Relaxed structures from a DFT study of the etch step (*NH)3SiF + HCl(g) → (*NH)2SiClF + *NH2 (HCl breaking the Si-N back bond; NH in place of three of the site's O neighbours) on α-cristobalite SiO2(101) with 4.9 single silanols per nm²

They can include metastable forms and reference structures, such as a clean host or a free molecule. Learned potentials proposed many of the starting structures, and made any amorphous part.

A slab (FH18N3O60Si32), relaxed in r2SCAN+rVV10 with the first 40 atoms held:
114
Lattice="12.8567 0 0 -2.0524 12.6918 0 0 0 22.5" pbc="T T F"
H 7.08 2.814 6
H 3.353 5.987 6
H -0.375 9.16 6
H 8.755 12.333 6
H 1.73 0.184 6.474
H 10.859 3.357 6.474
H 7.132 6.53 6.474
H 3.405 9.703 6.474
O 5.86 1.102 7.332
O 2.133 4.275 7.332
O 11.262 7.448 7.332
O 7.535 10.621 7.332
Si 6.589 2.542 7.355
Si 2.862 5.715 7.355
Si -0.866 8.888 7.355
Si 8.264 12.061 7.355
Si 2.254 0.295 7.843
O 9.267 0.518 7.774
Si 11.383 3.467 7.843
O 5.539 3.691 7.774
Si 7.656 6.64 7.843
O 1.812 6.864 7.774
Si 3.929 9.813 7.843
O 10.941 10.037 7.774
O 0 2.816 7.898
O 9.129 5.989 7.898
O 5.402 9.162 7.898
O 1.675 12.335 7.898
Si 5.232 0.017 8.345
O 2.383 1.84 8.29
Si 1.505 3.19 8.345
O 11.512 5.013 8.29
Si 10.634 6.363 8.345
O 7.785 8.186 8.29
Si 6.907 9.536 8.345
O 4.058 11.358 8.29
O 7.806 2.577 8.414
O 4.078 5.75 8.414
O 0.351 8.923 8.414
O 9.481 12.096 8.414
Si 10.779 11.24 8.848
Si 9.103 1.715 8.856
O 10.407 2.671 8.864
Si 5.378 4.891 8.853
O 6.681 5.845 8.863
Si 1.649 8.064 8.853
O 2.952 9.025 8.872
O -0.772 12.191 8.864
O 5.239 0.645 9.827
O 1.561 3.887 9.797
O 10.657 7.009 9.823
O 6.91 10.152 9.834
O 10.577 10.676 10.346
O 8.909 1.131 10.354
O 5.2 4.301 10.351
O 1.448 7.494 10.351
O 0.231 2.169 11.203
Si 0.916 3.63 11.243
Si 4.594 0.452 11.295
O 9.181 5.385 11.253
Si 9.995 6.785 11.273
O 5.612 8.391 11.273
Si 6.262 9.886 11.295
H 4.167 10.811 11.265
O 1.874 11.658 11.322
O 3.482 1.611 11.539
O -0.153 4.785 11.588
O 9.012 8.014 11.621
N 5.063 11.023 11.692
Si 9.499 1.35 11.85
Si 5.704 4.458 11.883
Si 1.963 7.664 11.878
Si -1.746 10.878 11.86
O 11.004 0.784 12.008
O 3.436 7.039 12.048
O -0.278 10.228 12.024
O 7.184 3.846 12.1
O 9.617 2.941 12.16
O -1.556 12.437 12.243
Si 12.535 1.135 12.323
Si 8.725 4.272 12.346
O 5.785 5.997 12.329
O 2.092 9.226 12.286
O 2.083 3.702 12.368
O 11.168 6.779 12.391
Si 4.975 7.395 12.39
O 7.457 10.01 12.384
Si 1.246 10.598 12.386
N 5.772 0.602 12.51
Si 3.324 2.727 12.707
Si -0.374 5.906 12.741
O 4.691 3.592 12.817
O 0.914 6.881 12.832
Si 8.774 9.15 12.756
O 10.06 10.135 12.84
Si 5.054 12.281 12.84
H 5.912 1.542 12.866
N 8.547 0.484 12.961
H 9.038 0.313 13.832
O -0.146 1.82 13.794
O 8.924 4.888 13.84
O 5.052 8.05 13.865
O 1.335 11.24 13.881
O 2.925 1.998 14.11
H 0.753 1.786 14.153
H 9.832 4.882 14.173
O -0.725 5.175 14.154
H 5.919 8.274 14.221
O 8.433 8.462 14.188
H 3.302 1.126 14.274
H -0.344 4.303 14.307
F 4.866 11.667 14.308
H 8.845 7.62 14.4
H 2.128 11.04 14.389

A slab (ClFH19N3O60Si32), relaxed in r2SCAN+rVV10 with the first 40 atoms held:
116
Lattice="12.8567 0 0 -2.0524 12.6918 0 0 0 22.5" pbc="T T F"
H 7.08 2.814 6
H 3.353 5.987 6
H -0.375 9.16 6
H 8.755 12.333 6
H 1.73 0.184 6.474
H 10.859 3.357 6.474
H 7.132 6.53 6.474
H 3.405 9.703 6.474
O 5.86 1.102 7.332
O 2.133 4.275 7.332
O 11.262 7.448 7.332
O 7.535 10.621 7.332
Si 6.589 2.542 7.355
Si 2.862 5.715 7.355
Si -0.866 8.888 7.355
Si 8.264 12.061 7.355
Si 2.254 0.295 7.843
O 9.267 0.518 7.774
Si 11.383 3.467 7.843
O 5.539 3.691 7.774
Si 7.656 6.64 7.843
O 1.812 6.864 7.774
Si 3.929 9.813 7.843
O 10.941 10.037 7.774
O 0 2.816 7.898
O 9.129 5.989 7.898
O 5.402 9.162 7.898
O 1.675 12.335 7.898
Si 5.232 0.017 8.345
O 2.383 1.84 8.29
Si 1.505 3.19 8.345
O 11.512 5.013 8.29
Si 10.634 6.363 8.345
O 7.785 8.186 8.29
Si 6.907 9.536 8.345
O 4.058 11.358 8.29
O 7.806 2.577 8.414
O 4.078 5.75 8.414
O 0.351 8.923 8.414
O 9.481 12.096 8.414
Si 10.778 11.239 8.848
Si 9.103 1.715 8.856
O 10.407 2.672 8.864
Si 5.378 4.891 8.853
O 6.68 5.847 8.864
Si 1.65 8.064 8.853
O 2.953 9.025 8.872
O -0.772 12.189 8.865
O 5.244 0.64 9.829
O 1.56 3.883 9.8
O 10.658 7.01 9.822
O 6.908 10.158 9.831
O 10.557 10.674 10.343
O 8.91 1.129 10.353
O 5.199 4.31 10.354
O 1.463 7.489 10.351
O 0.243 2.16 11.211
Si 0.921 3.625 11.25
O 9.181 5.381 11.244
Si 4.596 0.458 11.299
Si 9.993 6.782 11.269
O 5.608 8.398 11.265
Si 6.259 9.898 11.29
H 4.16 10.816 11.271
O 1.845 11.68 11.324
O 3.497 1.63 11.532
O -0.15 4.78 11.594
O 9.004 8.007 11.616
N 5.058 11.024 11.696
Si 9.502 1.348 11.847
Si 5.705 4.459 11.885
Si 1.952 7.678 11.884
Si -1.75 10.863 11.853
O 11.008 0.783 11.999
O -0.284 10.205 11.982
O 7.186 3.853 12.102
O 3.431 7.063 12.092
O 9.62 2.94 12.158
O -1.557 12.421 12.243
Si 12.54 1.122 12.325
Si 8.73 4.271 12.343
O 5.783 6.004 12.332
O 2.084 9.24 12.278
O 2.087 3.703 12.375
O 11.162 6.774 12.389
Si 4.98 7.399 12.374
O 7.454 10.011 12.377
Si 1.228 10.61 12.382
N 5.777 0.602 12.512
Si 3.33 2.729 12.713
Si -0.378 5.905 12.743
Si 8.768 9.145 12.748
O 4.692 3.604 12.826
O 0.905 6.888 12.83
O 10.061 10.117 12.839
Si 5.056 12.281 12.85
H 5.904 1.537 12.886
N 8.553 0.484 12.958
H 9.039 0.321 13.832
O -0.145 1.8 13.798
O 8.931 4.895 13.834
O 5.11 8.071 13.861
O 1.333 11.271 13.859
O 2.941 1.985 14.11
H 0.75 1.757 14.166
H 9.837 4.884 14.17
O -0.732 5.181 14.158
H 5.999 8.275 14.182
O 8.393 8.453 14.173
H 3.327 1.116 14.272
H -0.333 4.321 14.329
F 4.908 11.66 14.314
H 8.83 7.63 14.409
H 1.778 10.735 14.534
H 3.809 8.715 14.881
Cl 2.829 9.032 15.695

A slab (ClFH19N3O60Si32), relaxed in r2SCAN+rVV10 with the first 40 atoms held:
116
Lattice="12.8567 0 0 -2.0524 12.6918 0 0 0 22.5" pbc="T T F"
H 7.08 2.814 6
H 3.353 5.987 6
H -0.375 9.16 6
H 8.755 12.333 6
H 1.73 0.184 6.474
H 10.859 3.357 6.474
H 7.132 6.53 6.474
H 3.405 9.703 6.474
O 5.86 1.102 7.332
O 2.133 4.275 7.332
O 11.262 7.448 7.332
O 7.535 10.621 7.332
Si 6.589 2.542 7.355
Si 2.862 5.715 7.355
Si -0.866 8.888 7.355
Si 8.264 12.061 7.355
Si 2.254 0.295 7.843
O 9.267 0.518 7.774
Si 11.383 3.467 7.843
O 5.539 3.691 7.774
Si 7.656 6.64 7.843
O 1.812 6.864 7.774
Si 3.929 9.813 7.843
O 10.941 10.037 7.774
O 0 2.816 7.898
O 9.129 5.989 7.898
O 5.402 9.162 7.898
O 1.675 12.335 7.898
Si 5.232 0.017 8.345
O 2.383 1.84 8.29
Si 1.505 3.19 8.345
O 11.512 5.013 8.29
Si 10.634 6.363 8.345
O 7.785 8.186 8.29
Si 6.907 9.536 8.345
O 4.058 11.358 8.29
O 7.806 2.577 8.414
O 4.078 5.75 8.414
O 0.351 8.923 8.414
O 9.481 12.096 8.414
Si 10.78 11.239 8.848
Si 9.1 1.716 8.853
O 10.407 2.669 8.868
Si 5.374 4.89 8.851
O 6.682 5.84 8.865
Si 1.651 8.065 8.851
O 2.954 9.028 8.871
O -0.772 12.192 8.864
O 5.263 0.655 9.824
O 1.531 3.873 9.806
O 10.672 6.994 9.829
O 6.936 10.153 9.832
O 5.153 4.299 10.338
O 10.583 10.666 10.344
O 8.891 1.134 10.354
O 1.473 7.499 10.35
Si 4.631 0.448 11.293
O 0.233 2.184 11.284
Si 0.931 3.642 11.28
O 9.257 5.362 11.304
Si 10.055 6.771 11.3
O 5.704 8.347 11.269
Si 6.314 9.853 11.295
H 4.198 10.744 11.267
O 1.91 11.656 11.292
O 3.514 1.586 11.571
O -0.12 4.807 11.649
O 9.052 7.991 11.639
N 5.093 10.969 11.691
Si 9.509 1.325 11.836
Si -1.714 10.867 11.849
O 11 0.728 11.948
O 7.198 3.789 11.943
Si 5.713 4.419 11.851
Si 2.024 7.683 11.864
O 3.499 7.054 12.011
O -0.239 10.225 11.987
O 9.589 2.893 12.226
O -1.542 12.427 12.228
Si 12.518 1.104 12.344
Si 8.703 4.245 12.33
O 5.828 5.95 12.326
O 2.156 9.248 12.261
O 2.139 3.71 12.355
O 11.23 6.787 12.409
Si 5.04 7.36 12.38
O 7.509 10.012 12.382
Si 1.282 10.601 12.36
N 5.832 0.576 12.496
Si 3.352 2.717 12.728
O 4.734 3.561 12.821
Si -0.292 5.948 12.799
O 0.99 6.928 12.84
Si 8.822 9.136 12.763
O 10.109 10.117 12.843
Si 5.063 12.215 12.838
N 8.589 0.425 13.004
H 5.861 1.445 13.021
H 7.188 12.612 13.603
O 12.548 1.704 13.848
O 8.84 4.906 13.81
O 5.121 8.018 13.854
O 1.355 11.255 13.85
O 2.953 2.006 14.134
H 8.052 1.507 14.181
H 0.554 1.885 14.241
H 5.991 8.198 14.227
O 8.467 8.462 14.198
H 3.248 1.1 14.276
O -0.415 5.312 14.277
F 4.883 11.604 14.303
H 11.714 4.707 14.442
H 8.933 7.657 14.443
H 2.116 11.026 14.392
H 8.487 4.35 14.519
Cl 7.47 2.29 15.135

A slab (ClFH19N3O60Si32), relaxed in r2SCAN+rVV10 with the first 40 atoms held:
116
Lattice="12.8567 0 0 -2.0524 12.6918 0 0 0 22.5" pbc="T T F"
H 7.08 2.814 6
H 3.353 5.987 6
H -0.375 9.16 6
H 8.755 12.333 6
H 1.73 0.184 6.474
H 10.859 3.357 6.474
H 7.132 6.53 6.474
H 3.405 9.703 6.474
O 5.86 1.102 7.332
O 2.133 4.275 7.332
O 11.262 7.448 7.332
O 7.535 10.621 7.332
Si 6.589 2.542 7.355
Si 2.862 5.715 7.355
Si -0.866 8.888 7.355
Si 8.264 12.061 7.355
Si 2.254 0.295 7.843
O 9.267 0.518 7.774
Si 11.383 3.467 7.843
O 5.539 3.691 7.774
Si 7.656 6.64 7.843
O 1.812 6.864 7.774
Si 3.929 9.813 7.843
O 10.941 10.037 7.774
O 0 2.816 7.898
O 9.129 5.989 7.898
O 5.402 9.162 7.898
O 1.675 12.335 7.898
Si 5.232 0.017 8.345
O 2.383 1.84 8.29
Si 1.505 3.19 8.345
O 11.512 5.013 8.29
Si 10.634 6.363 8.345
O 7.785 8.186 8.29
Si 6.907 9.536 8.345
O 4.058 11.358 8.29
O 7.806 2.577 8.414
O 4.078 5.75 8.414
O 0.351 8.923 8.414
O 9.481 12.096 8.414
Si 10.778 11.239 8.847
Si 9.105 1.716 8.854
O 10.407 2.673 8.864
Si 5.378 4.892 8.854
O 6.68 5.845 8.863
Si 1.648 8.063 8.854
O 2.951 9.028 8.872
O -0.771 12.189 8.864
O 1.548 3.918 9.775
O 10.657 7.012 9.822
O 6.946 10.147 9.829
O 5.209 0.612 9.859
O 1.455 7.483 10.347
O 10.561 10.67 10.339
O 8.919 1.131 10.352
O 5.209 4.298 10.352
H 4.237 10.919 11.114
O 0.295 2.161 11.195
Si 0.924 3.647 11.226
O 9.181 5.396 11.255
Si 10 6.793 11.275
O 5.614 8.396 11.253
Si 6.284 9.877 11.279
Si 4.591 0.45 11.352
O 1.897 11.658 11.443
O 3.507 1.619 11.641
O -0.179 4.766 11.584
O 9.019 8.021 11.628
N 5.106 11.052 11.619
Si 9.546 1.362 11.831
Si -1.736 10.864 11.844
Si 5.728 4.469 11.879
Si 1.976 7.641 11.874
O 11.05 0.797 11.973
O 3.455 7.021 12.031
O -0.277 10.186 11.963
O 9.65 2.952 12.138
O 7.201 3.832 12.089
O -1.523 12.422 12.219
Si 12.584 1.127 12.31
O 2.119 3.778 12.303
Si 8.743 4.271 12.341
O 5.826 6.012 12.306
O 2.096 9.198 12.292
O 11.176 6.781 12.39
Si 4.99 7.395 12.374
O 7.454 10.004 12.391
Si 1.223 10.548 12.432
N 5.818 0.609 12.562
H 6.111 1.579 12.674
Si 3.326 2.806 12.747
Si -0.375 5.893 12.737
O 4.721 3.624 12.836
O 0.93 6.845 12.821
Si 8.783 9.157 12.763
O 10.067 10.143 12.838
Si 5.131 12.261 12.801
N 8.594 0.5 12.945
H 9.058 0.363 13.835
O -0.107 1.806 13.78
O 8.936 4.868 13.841
O 5.062 8.051 13.848
O 1.168 11.103 13.948
H 0.797 1.806 14.135
O 2.812 2.235 14.173
H 9.844 4.868 14.174
O -0.737 5.174 14.153
H 5.926 8.267 14.216
O 8.443 8.48 14.199
F 4.983 11.577 14.236
H -0.325 4.323 14.337
H 5.305 0.583 14.382
H 8.907 7.679 14.455
H 1.938 11.07 14.52
H 3.409 1.745 14.762
Cl 5.039 0.707 15.676

A slab (ClFH19N3O60Si32), relaxed in r2SCAN+rVV10 with the first 40 atoms held:
116
Lattice="12.8567 0 0 -2.0524 12.6918 0 0 0 22.5" pbc="T T F"
H 7.08 2.814 6
H 3.353 5.987 6
H -0.375 9.16 6
H 8.755 12.333 6
H 1.73 0.184 6.474
H 10.859 3.357 6.474
H 7.132 6.53 6.474
H 3.405 9.703 6.474
O 5.86 1.102 7.332
O 2.133 4.275 7.332
O 11.262 7.448 7.332
O 7.535 10.621 7.332
Si 6.589 2.542 7.355
Si 2.862 5.715 7.355
Si -0.866 8.888 7.355
Si 8.264 12.061 7.355
Si 2.254 0.295 7.843
O 9.267 0.518 7.774
Si 11.383 3.467 7.843
O 5.539 3.691 7.774
Si 7.656 6.64 7.843
O 1.812 6.864 7.774
Si 3.929 9.813 7.843
O 10.941 10.037 7.774
O 0 2.816 7.898
O 9.129 5.989 7.898
O 5.402 9.162 7.898
O 1.675 12.335 7.898
Si 5.232 0.017 8.345
O 2.383 1.84 8.29
Si 1.505 3.19 8.345
O 11.512 5.013 8.29
Si 10.634 6.363 8.345
O 7.785 8.186 8.29
Si 6.907 9.536 8.345
O 4.058 11.358 8.29
O 7.806 2.577 8.414
O 4.078 5.75 8.414
O 0.351 8.923 8.414
O 9.481 12.096 8.414
Si 1.647 8.064 8.85
Si 10.779 11.24 8.843
Si 9.104 1.715 8.857
O 10.407 2.672 8.864
Si 5.377 4.892 8.854
O 6.681 5.844 8.864
O 2.952 9.025 8.874
O -0.771 12.19 8.865
O 5.222 0.633 9.836
O 1.572 3.897 9.789
O 10.65 7.003 9.826
O 6.927 10.157 9.833
O 1.434 7.488 10.343
O 10.574 10.659 10.332
O 8.929 1.119 10.354
O 5.194 4.314 10.356
O 0.304 2.131 11.185
Si 0.955 3.607 11.241
O 5.646 8.353 11.227
Si 4.639 0.435 11.333
O 9.247 5.354 11.295
Si 10.035 6.768 11.299
Si 6.313 9.84 11.296
H 4.197 10.745 11.315
O 1.958 11.626 11.393
O 3.521 1.568 11.631
O -0.138 4.732 11.61
O 9.039 7.979 11.672
N 5.094 10.94 11.749
Si 9.556 1.321 11.839
Si -1.702 10.844 11.828
Si 5.736 4.44 11.878
Si 1.988 7.62 11.856
O -0.238 10.162 11.939
O 11.067 0.763 11.971
O 7.214 3.812 12.035
O 3.472 7.001 11.958
O 9.645 2.904 12.174
O -1.489 12.399 12.213
Si 12.602 1.097 12.301
O 2.134 3.696 12.346
Si 5.003 7.363 12.341
O 2.12 9.172 12.311
Si 8.746 4.233 12.356
O 5.817 5.973 12.362
O 11.24 6.772 12.378
O 7.499 9.948 12.39
Si 1.267 10.546 12.384
N 5.875 0.599 12.492
H 6.035 1.546 12.819
Si 3.362 2.733 12.756
O 4.746 3.572 12.829
Si -0.334 5.868 12.752
O 0.977 6.818 12.83
Si 8.842 9.132 12.8
O 10.123 10.124 12.836
Si 5.125 12.252 12.829
N 8.638 0.412 12.95
H 9.166 0.189 13.786
O -0.084 1.771 13.775
O 5.173 8.002 13.826
O 8.832 4.802 13.87
O 1.354 11.212 13.863
H 4.861 8.9 13.975
H 0.815 1.755 14.137
O 2.919 2.122 14.191
H 9.705 5.005 14.224
O -0.682 5.166 14.176
H -0.351 4.273 14.321
O 8.709 8.528 14.292
F 4.922 11.647 14.32
H 7.923 8.013 14.492
H 0.958 10.758 14.609
H 3.519 1.543 14.684
H 3.486 12.458 15.348
Cl 4.902 0.5 16.201

A slab (ClFH19N3O60Si32), relaxed in r2SCAN+rVV10 with the first 40 atoms held:
116
Lattice="12.8567 0 0 -2.0524 12.6918 0 0 0 22.5" pbc="T T F"
H 7.08 2.814 6
H 3.353 5.987 6
H -0.375 9.16 6
H 8.755 12.333 6
H 1.73 0.184 6.474
H 10.859 3.357 6.474
H 7.132 6.53 6.474
H 3.405 9.703 6.474
O 5.86 1.102 7.332
O 2.133 4.275 7.332
O 11.262 7.448 7.332
O 7.535 10.621 7.332
Si 6.589 2.542 7.355
Si 2.862 5.715 7.355
Si -0.866 8.888 7.355
Si 8.264 12.061 7.355
Si 2.254 0.295 7.843
O 9.267 0.518 7.774
Si 11.383 3.467 7.843
O 5.539 3.691 7.774
Si 7.656 6.64 7.843
O 1.812 6.864 7.774
Si 3.929 9.813 7.843
O 10.941 10.037 7.774
O 0 2.816 7.898
O 9.129 5.989 7.898
O 5.402 9.162 7.898
O 1.675 12.335 7.898
Si 5.232 0.017 8.345
O 2.383 1.84 8.29
Si 1.505 3.19 8.345
O 11.512 5.013 8.29
Si 10.634 6.363 8.345
O 7.785 8.186 8.29
Si 6.907 9.536 8.345
O 4.058 11.358 8.29
O 7.806 2.577 8.414
O 4.078 5.75 8.414
O 0.351 8.923 8.414
O 9.481 12.096 8.414
Si 10.779 11.239 8.848
Si 9.103 1.718 8.855
O 10.408 2.672 8.866
Si 5.377 4.893 8.853
O 6.681 5.844 8.864
Si 1.648 8.063 8.855
O 2.951 9.025 8.87
O -0.771 12.191 8.863
O 1.54 3.892 9.794
O 10.625 6.996 9.831
O 6.977 10.125 9.836
O 5.268 0.598 9.857
O 8.885 1.133 10.347
O 5.181 4.312 10.349
O 10.583 10.672 10.344
O 1.448 7.499 10.353
H 5.056 11.834 10.827
O 0.16 2.185 11.173
Si 0.855 3.643 11.223
Si 6.216 9.882 11.247
Si 4.609 0.486 11.336
O 9.144 5.372 11.273
Si 9.945 6.784 11.277
O 5.571 8.395 11.324
H 4.031 10.611 11.264
N 4.953 11.007 11.402
O 1.895 11.701 11.444
O 3.461 1.639 11.492
O -0.207 4.81 11.555
O 8.956 8.019 11.61
Si 9.454 1.325 11.863
Si 5.653 4.476 11.89
Si 1.928 7.676 11.892
Si 11.087 10.891 11.865
O 10.962 0.761 11.96
O 7.124 3.853 12.121
O 3.396 7.047 12.096
O -0.298 10.26 12.061
O 9.511 2.905 12.209
O -1.594 12.455 12.235
Si 12.482 1.144 12.299
O 5.748 6.007 12.346
O 2.062 9.24 12.293
O 2.009 3.703 12.359
Si 8.666 4.272 12.375
O 11.116 6.791 12.398
Si 4.935 7.398 12.437
O 7.39 10.046 12.37
Si 1.225 10.615 12.455
N 5.729 0.866 12.569
Si 3.257 2.735 12.679
Si -0.423 5.913 12.73
Si 8.713 9.17 12.731
H 5.629 1.857 12.788
O 4.611 3.624 12.805
O 0.86 6.896 12.825
O 10.005 10.15 12.816
N 8.573 0.361 12.955
H 7.022 12.194 13.159
Si 7.006 0.394 13.592
O -0.216 1.847 13.761
O 8.87 4.905 13.857
O 5.027 8.039 13.916
O 1.275 11.197 13.97
H 0.671 1.789 14.145
O 2.851 1.998 14.074
O -0.758 5.159 14.132
H 9.765 4.862 14.217
O 8.357 8.493 14.165
H 3.28 1.164 14.291
H -0.397 4.274 14.261
H 5.9 8.264 14.257
H 8.79 7.668 14.402
H 2.126 11.129 14.42
F 6.957 1.562 14.677
Cl 4.593 11.372 14.659

A slab (ClFH19N3O60Si32), relaxed in r2SCAN+rVV10 with the first 40 atoms held:
116
Lattice="12.8567 0 0 -2.0524 12.6918 0 0 0 22.5" pbc="T T F"
H 7.08 2.814 6
H 3.353 5.987 6
H -0.375 9.16 6
H 8.755 12.333 6
H 1.73 0.184 6.474
H 10.859 3.357 6.474
H 7.132 6.53 6.474
H 3.405 9.703 6.474
O 5.86 1.102 7.332
O 2.133 4.275 7.332
O 11.262 7.448 7.332
O 7.535 10.621 7.332
Si 6.589 2.542 7.355
Si 2.862 5.715 7.355
Si -0.866 8.888 7.355
Si 8.264 12.061 7.355
Si 2.254 0.295 7.843
O 9.267 0.518 7.774
Si 11.383 3.467 7.843
O 5.539 3.691 7.774
Si 7.656 6.64 7.843
O 1.812 6.864 7.774
Si 3.929 9.813 7.843
O 10.941 10.037 7.774
O 0 2.816 7.898
O 9.129 5.989 7.898
O 5.402 9.162 7.898
O 1.675 12.335 7.898
Si 5.232 0.017 8.345
O 2.383 1.84 8.29
Si 1.505 3.19 8.345
O 11.512 5.013 8.29
Si 10.634 6.363 8.345
O 7.785 8.186 8.29
Si 6.907 9.536 8.345
O 4.058 11.358 8.29
O 7.806 2.577 8.414
O 4.078 5.75 8.414
O 0.351 8.923 8.414
O 9.481 12.096 8.414
Si 10.778 11.24 8.842
Si 9.104 1.716 8.856
O 10.408 2.671 8.866
Si 5.377 4.893 8.854
O 6.681 5.844 8.865
Si 1.647 8.065 8.856
O 2.952 9.026 8.871
O -0.77 12.189 8.864
O 1.552 3.891 9.794
O 10.612 6.991 9.834
O 6.997 10.126 9.834
O 5.274 0.582 9.862
O 8.894 1.12 10.346
O 10.563 10.665 10.328
O 5.171 4.326 10.354
O 1.44 7.522 10.362
H 5.12 11.852 10.899
O 0.193 2.161 11.16
Si 0.878 3.623 11.226
Si 6.248 9.868 11.245
H 4.071 10.614 11.21
O 9.174 5.36 11.311
Si 9.961 6.778 11.298
O 5.561 8.395 11.286
Si 4.644 0.472 11.353
N 4.986 10.995 11.423
O 3.495 1.618 11.512
O 1.932 11.686 11.484
O -0.19 4.779 11.567
O 8.968 8.005 11.647
Si -1.755 10.872 11.835
O 10.989 0.748 11.948
Si 9.476 1.308 11.859
Si 5.661 4.472 11.891
Si 1.931 7.666 11.899
O -0.284 10.212 11.972
O 7.129 3.837 12.088
O 3.409 7.047 12.062
O 9.518 2.886 12.205
O -1.557 12.434 12.211
Si 12.513 1.12 12.283
O 2.031 3.676 12.362
Si 8.667 4.249 12.388
O 5.75 6.001 12.371
O 11.158 6.786 12.387
Si 4.95 7.396 12.408
O 2.052 9.218 12.367
O 7.406 9.996 12.382
Si 1.212 10.601 12.444
N 5.784 0.844 12.569
Si 3.283 2.718 12.693
Si -0.405 5.887 12.738
H 5.706 1.839 12.78
O 4.63 3.616 12.814
O 0.889 6.859 12.834
Si 8.756 9.163 12.773
O 10.04 10.155 12.814
N 8.611 0.33 12.951
H 7.098 12.201 13.209
Si 7.046 0.344 13.598
O -0.182 1.816 13.749
O 8.784 4.832 13.889
O 5.182 8.01 13.891
O 1.233 11.279 13.924
H 0.712 1.781 14.12
O 2.885 1.978 14.088
O -0.734 5.143 14.143
H 4.947 8.929 14.058
H -0.451 4.227 14.242
H 9.661 5.02 14.241
H 3.33 1.15 14.301
O 8.616 8.556 14.262
H 7.816 8.064 14.468
F 6.99 1.487 14.707
H 0.916 10.765 14.67
Cl 4.657 11.321 14.679

A slab (ClFH19N3O60Si32), relaxed in r2SCAN+rVV10 with the first 40 atoms held:
116
Lattice="12.8567 0 0 -2.0524 12.6918 0 0 0 22.5" pbc="T T F"
H 7.08 2.814 6
H 3.353 5.987 6
H -0.375 9.16 6
H 8.755 12.333 6
H 1.73 0.184 6.474
H 10.859 3.357 6.474
H 7.132 6.53 6.474
H 3.405 9.703 6.474
O 5.86 1.102 7.332
O 2.133 4.275 7.332
O 11.262 7.448 7.332
O 7.535 10.621 7.332
Si 6.589 2.542 7.355
Si 2.862 5.715 7.355
Si -0.866 8.888 7.355
Si 8.264 12.061 7.355
Si 2.254 0.295 7.843
O 9.267 0.518 7.774
Si 11.383 3.467 7.843
O 5.539 3.691 7.774
Si 7.656 6.64 7.843
O 1.812 6.864 7.774
Si 3.929 9.813 7.843
O 10.941 10.037 7.774
O 0 2.816 7.898
O 9.129 5.989 7.898
O 5.402 9.162 7.898
O 1.675 12.335 7.898
Si 5.232 0.017 8.345
O 2.383 1.84 8.29
Si 1.505 3.19 8.345
O 11.512 5.013 8.29
Si 10.634 6.363 8.345
O 7.785 8.186 8.29
Si 6.907 9.536 8.345
O 4.058 11.358 8.29
O 7.806 2.577 8.414
O 4.078 5.75 8.414
O 0.351 8.923 8.414
O 9.481 12.096 8.414
Si 9.1 1.713 8.868
O 10.407 2.667 8.861
Si 5.377 4.891 8.86
O 6.68 5.843 8.86
Si 1.648 8.065 8.851
O 2.953 9.027 8.869
Si 10.78 11.239 8.852
O -0.773 12.192 8.862
O 5.228 0.628 9.832
O 1.556 3.871 9.804
O 10.656 7.032 9.814
O 6.963 10.148 9.829
O 8.896 1.142 10.376
O 5.191 4.327 10.366
O 1.454 7.505 10.351
O 10.586 10.678 10.353
H 4.609 11.088 10.406
O 0.123 2.218 11.206
Si 0.886 3.642 11.245
Si 6.257 9.762 11.231
Si 4.586 0.423 11.308
O 9.093 5.519 11.259
Si 9.983 6.869 11.267
O 5.796 8.203 11.258
N 4.844 10.72 11.323
O 1.766 11.673 11.277
O 3.498 1.576 11.61
O -0.139 4.843 11.57
O 9.043 8.135 11.6
H 4.03 10.222 11.67
Si 9.462 1.467 11.871
Si 5.69 4.418 11.909
Si 1.971 7.698 11.875
Si 11.068 10.925 11.879
O 9.662 3.072 12.005
O 3.462 7.107 12.027
H 4.373 12.251 12.019
O 10.925 0.807 12.086
O 7.189 3.833 12.062
O -0.34 10.251 12.119
O -1.599 12.494 12.208
Si 12.47 1.175 12.339
Si 8.709 4.341 12.306
O 2.068 9.269 12.27
N 5.883 0.386 12.387
O 2.047 3.663 12.374
O 11.164 6.823 12.377
Si 5.016 7.35 12.402
O 7.361 10.035 12.387
Si 1.201 10.635 12.392
O 5.752 5.925 12.458
Si 3.302 2.714 12.746
Si -0.375 5.952 12.729
O 4.652 3.584 12.822
O 0.924 6.918 12.833
Si 8.72 9.228 12.755
O 9.969 10.255 12.859
N 8.514 0.805 13.134
Si 6.895 0.799 13.653
H 9.125 0.324 13.785
O -0.173 1.846 13.809
O 8.912 4.887 13.823
O 5.071 8.141 13.813
O 1.353 11.294 13.874
O -0.735 5.221 14.138
H 0.734 1.814 14.15
O 2.874 2.021 14.159
H 9.818 4.87 14.158
H 5.938 8.318 14.196
O 8.379 8.506 14.17
H -0.327 4.367 14.316
H 2.214 11.22 14.301
H 3.263 1.17 14.382
F 6.439 2.118 14.389
H 8.859 7.711 14.416
Cl 4.727 12.036 15.122
